Relaxed crystal structures

SiB2O5 (P212121), relaxed in r2SCAN:
{"group": "P2_12_12_1", "cell": {"a": 15.622, "b": 4.689, "c": 4.233}, "sites": [["B", "4a", 0.2108, 0.8932, 0.9854], ["B", "4a", 0.2097, 0.6036, 0.4849], ["Si", "4a", 0.0585, 0.749, 0.2513], ["O", "4a", 0.2601, 0.1273, 0.1485], ["O", "4a", 0.2558, 0.3711, 0.6508], ["O", "4a", 0.1229, 0.9171, 0.0136], ["O", "4a", 0.1215, 0.5768, 0.4919], ["O", "4a", 0.0004, 0.0004, 0.4061]]}

BeZr2O5 (P21/c), relaxed in r2SCAN:
{"group": "P2_1/c", "cell": {"a": 8.381, "b": 7.276, "c": 6.011, "beta": 107.92}, "sites": [["Zr", "4e", 0.0827, 0.175, 0.3765], ["Zr", "4e", 0.5075, 0.6506, 0.2129], ["Be", "4e", 0.2071, 0.554, 0.4564], ["O", "4e", 0.2388, 0.3829, 0.6408], ["O", "4e", 0.105, 0.4544, 0.2109], ["O", "4e", 0.3883, 0.6495, 0.476], ["O", "4e", 0.078, 0.6968, 0.4862], ["O", "4e", 0.3974, 0.4024, 0.0787]]}

Al2ZrO5 (Pbam), relaxed in r2SCAN:
{"group": "Pbam", "cell": {"a": 6.95, "b": 8.102, "c": 5.498}, "sites": [["Zr", "4g", 0.1387, 0.1729, 0], ["Al", "4f", 0, 0.5, 0.2565], ["Al", "4h", 0.3829, 0.3527, 0.5], ["O", "4e", 0, 0, 0.2699], ["O", "4g", 0.1659, 0.4357, 0], ["O", "4h", 0.149, 0.4187, 0.5], ["O", "8i", 0.3803, 0.208, 0.2395]]}

BeSi2O5 (Pnma), relaxed in r2SCAN:
{"group": "Pbnm", "cell": {"a": 7.156, "b": 7.314, "c": 5.449}, "sites": [["Si", "4a", 0, 0, 0], ["Be", "4c", 0.1501, 0.3411, 0.25], ["Si", "4c", 0.1307, 0.3418, 0.75], ["O", "4c", 0.3532, 0.4172, 0.75], ["O", "4c", 0.3668, 0.4233, 0.25], ["O", "4c", 0.5096, 0.0024, 0.75], ["O", "8d", 0.1251, 0.2128, 0.5011]]}

B2CO5 (Cmc21), relaxed in r2SCAN:
{"group": "Cmc2_1", "cell": {"a": 12.2, "b": 4.673, "c": 4.115}, "sites": [["C", "4a", 0, 0.1399, 0.5], ["B", "8b", 0.1966, 0.1704, 0.4772], ["O", "4a", 0, 0.1256, 0.8503], ["O", "8b", 0.0927, 0.2848, 0.4124], ["O", "8b", 0.2226, 0.1232, 0.8278]]}

SiB2O5 (Cmc21), relaxed in r2SCAN:
{"group": "Cmc2_1", "cell": {"a": 13.4, "b": 4.628, "c": 4.307}, "sites": [["Si", "4a", 0, 0.17, 0.5], ["B", "8b", 0.2014, 0.1733, 0.4336], ["O", "4a", 0, 0.1631, 0.8725], ["O", "8b", 0.1072, 0.289, 0.3854], ["O", "8b", 0.2234, 0.1225, 0.7838]]}
